Relaxed structures: P63/mmc Co(0001) on Fm-3m Na2Te(111)

4 cells of Co(0001) on 1 of Na2Te(111), with [2-1-10] along [10-1]; the film is strained by +3.5% and +3.5% in the plane and −3.9% along its normal. The learned potential PET-MAD placed the film on the substrate, for up to three pairs of terminations. DFT then relaxed up to 6 Å on each side of the interface, with the rest of the substrate held and the rest of the film rigid, and the same atoms of each slab alone.

The interface (Co24Na10Te5), relaxed in r2SCAN+rVV10:
39
Lattice="5.1078 0 0 -2.5539 4.4234 0 0 0 43.2" pbc="T T F"
Na 2.556 1.477 7.01
Te 0.004 2.951 7.879
Na 0.007 0.006 8.979
Na -0.004 2.945 11.042
Te 0 0 12.09
Na 2.554 1.474 13.133
Na 0 0 15.218
Te 2.554 1.474 16.261
Na 0 2.949 17.303
Na 2.554 1.474 19.389
Te 0 2.949 20.431
Na -0.001 0.001 21.227
Na -0.001 2.95 23.584
Na 2.556 1.474 24.123
Te 0 0.001 24.212
Co 1.274 0.728 26.616
Co 3.853 0.729 26.612
Co 2.564 2.962 26.616
Co 0.008 2.949 26.706
Co 0.002 1.474 28.523
Co 2.559 1.476 28.491
Co -1.276 3.69 28.525
Co 1.283 3.691 28.523
Co 1.297 0.735 30.533
Co 3.844 0.734 30.532
Co 0.017 2.944 30.533
Co 2.57 2.939 30.533
Co 0.015 1.47 32.462
Co 2.569 1.47 32.462
Co -1.262 3.682 32.462
Co 1.292 3.682 32.462
Co 1.292 0.733 34.385
Co 3.846 0.733 34.385
Co 0.015 2.945 34.385
Co 2.569 2.945 34.385
Co 0.015 1.47 36.309
Co 2.569 1.47 36.309
Co -1.262 3.682 36.309
Co 1.292 3.682 36.309

The strained slab of P63/mmc Co(0001) alone (Co24), relaxed in r2SCAN+rVV10:
24
Lattice="5.1078 0 0 -2.5539 4.4234 0 0 0 23.04" pbc="T T F"
Co 1.282 0.739 6.67
Co 3.836 0.739 6.67
Co 0.005 2.951 6.67
Co 2.559 2.951 6.67
Co -0.002 1.481 8.545
Co 2.552 1.481 8.545
Co -1.279 3.692 8.545
Co 1.275 3.692 8.545
Co 1.289 0.735 10.555
Co 3.843 0.735 10.555
Co 0.012 2.947 10.555
Co 2.566 2.947 10.555
Co 0.009 1.474 12.482
Co 2.563 1.474 12.482
Co -1.268 3.686 12.482
Co 1.286 3.686 12.482
Co 1.286 0.737 14.405
Co 3.84 0.737 14.405
Co 0.009 2.949 14.405
Co 2.563 2.949 14.405
Co 0.009 1.474 16.328
Co 2.563 1.474 16.328
Co -1.268 3.686 16.328
Co 1.286 3.686 16.328
